Relaxed surfaces of Cu3AgI4 (I-42m)

Miller indices refer to the conventional cell with roughly a = 6.2 Å, c = 12.3 Å. A slab's termination, or an adsorbate's site, needn't be the most stable one. Unless it was free, the lattice is the bulk crystal's, which may come from another functional.

A (110) slab (3 Ag, 9 Cu and 12 I atoms), relaxed in r2SCAN with the first 8 atoms held:
24
Lattice="7.5235 0 0 -2.4615 7.1095 0 0 0 25.4422" pbc="T T F"
I 3.846 2.618 11.564
Cu 3.762 0 11.697
Cu -1.231 3.555 11.697
I -1.146 6.173 11.829
Cu 0 0 13.878
I -0.127 2.606 13.878
Ag 2.531 3.555 13.878
I 2.558 6.377 13.878
I -1.041 6.098 6.947
I 3.768 2.674 7.335
Cu 3.314 0.266 8.052
Cu 5.895 3.891 8.052
Ag -2.226 6.941 9.318
Cu 2.562 3.533 9.46
I 0.057 2.73 9.575
I 2.5 6.162 9.575
I -1.063 6.114 15.905
I 3.817 2.639 16.204
Cu -1.161 3.423 16.164
Cu 1.448 7.087 16.164
Ag 6.689 0.594 16.704
Cu 2.045 3.901 17.521
I -0.026 2.766 18.365
I 2.44 6.229 18.365

A (102) slab (5 Ag, 15 Cu and 20 I atoms), relaxed in r2SCAN:
40
Lattice="6.1713 0 0 0 17.3949 0 0 0 23.3467" pbc="T T F"
I 5.012 10.847 6.934
I 4.707 1.953 7.192
I 4.586 6.65 7.186
I 4.662 15.102 7.4
Cu 5.801 8.698 8.023
Cu 5.768 12.94 8.101
Cu 5.764 17.261 8.15
Ag 5.064 4.322 8.779
Ag 3.453 10.878 9.235
Cu 3.337 2.204 9.349
I 1.727 4.297 9.43
Cu 3.306 6.411 9.411
I 1.786 17.366 9.415
I 1.67 8.58 9.526
Cu 3.151 15.122 9.494
I 1.565 13.034 9.691
Cu 0.052 4.31 11.42
I 4.614 2.244 11.646
I 4.812 6.518 11.576
Cu 0.2 8.637 11.673
I 4.614 15.03 11.701
Ag 0.093 17.335 11.673
I 4.812 10.757 11.77
Cu 0.052 12.965 11.926
I 1.565 4.241 13.656
I 1.67 8.695 13.821
Cu 3.151 2.152 13.852
Cu 3.306 10.863 13.936
I 1.727 12.978 13.916
I 1.786 17.303 13.932
Cu 3.337 15.071 13.998
Ag 3.453 6.397 14.112
Ag 5.064 12.953 14.567
Cu 5.764 0.014 15.197
Cu 5.768 4.334 15.246
Cu 5.801 8.577 15.324
I 4.662 2.173 15.946
I 4.586 10.624 16.161
I 4.707 15.321 16.155
I 5.012 6.428 16.413

A (001) slab (3 Ag, 9 Cu and 12 I atoms), relaxed in r2SCAN:
24
Lattice="6.1713 0 0 0 6.1713 0 0 0 32.7862" pbc="T T F"
I 4.588 1.289 8.588
I 1.583 4.882 8.588
Cu 0 3.086 8.903
Cu 0 0 10.231
Ag 3.086 3.086 10.184
I 1.451 1.46 11.878
I 4.72 4.711 11.878
Cu 3.086 0 13.327
Cu 0 3.086 13.329
I 4.534 1.635 14.778
I 1.637 4.536 14.778
Ag 0 0 16.393
Cu 3.086 3.086 16.393
I 1.637 1.635 18.008
I 4.534 4.536 18.008
Cu 3.086 0 19.459
Cu 0 3.086 19.457
I 4.72 1.46 20.908
I 1.451 4.711 20.908
Cu 0 0 22.555
Ag 3.086 3.086 22.602
Cu 0 3.086 23.883
I 1.583 1.289 24.199
I 4.588 4.882 24.199

A (103) slab (8 Ag, 24 Cu and 32 I atoms), relaxed in r2SCAN with the first 24 atoms held:
64
Lattice="11.5227 0 0 3.3052 11.8918 0 0 0 28.0273" pbc="T T F"
I 7.479 2.823 11.492
I 9.132 8.769 11.492
Cu 8.976 0.708 11.901
Cu 10.628 6.654 11.901
I 11.45 1.524 12.207
I 13.102 7.47 12.207
Cu 3.214 5.512 12.753
Cu 4.867 11.458 12.753
I 3.973 0.4 13.299
I 5.625 6.346 13.299
Cu 7.323 4.37 13.605
Cu 8.976 10.316 13.605
I 9.696 5.409 14.014
I 11.349 11.355 14.014
Ag 11.432 3.228 14.456
Ag 13.084 9.174 14.456
I 2.521 4.201 14.899
I 4.174 10.147 14.899
Cu 4.018 2.086 15.308
Cu 5.671 8.032 15.308
I 6.492 2.902 15.613
I 8.145 8.848 15.613
Cu 8.127 0.944 16.16
Cu 9.779 6.89 16.16
I 7.971 2.569 6.897
I 1.038 1.593 8.003
I 2.638 7.443 8.001
I 8.197 11.863 8.432
Ag 9.769 1.608 8.698
I 6.592 5.99 8.677
Ag 1.546 5.066 8.98
Cu 8.008 3.783 9.104
Cu 4.13 5.742 9.228
Cu 5.783 11.751 9.173
I 10.406 5.083 9.822
I 12.322 10.948 9.848
Cu 11.794 2.918 10.032
Cu 9.79 10.705 9.97
Cu 13.947 8.861 10.147
I 4.813 9.926 10.647
I 3.398 3.815 10.786
Ag 5.158 1.279 10.862
Ag 6.518 7.617 10.906
I 10.54 1.758 16.66
I 12.227 7.668 16.691
Cu 3.982 11.654 17.046
Cu 2.344 5.613 17.084
I 3.111 0.75 17.364
I 4.849 6.663 17.408
Cu 12.565 9.851 17.956
Ag 7.749 10.144 18.073
Ag 6.842 3.988 18.211
I 10.556 11.405 18.203
I 9.009 5.755 18.373
Cu 7.185 7.431 18.798
Cu 3.383 2.717 18.94
Cu 10.983 2.924 18.908
Cu 5.117 8.745 18.869
I 1.522 4.389 19.188
I 3.191 10.381 19.152
Cu 7.522 1.623 19.66
I 5.443 2.937 20.357
I 6.987 9.209 20.583
I 9.644 2.164 20.861
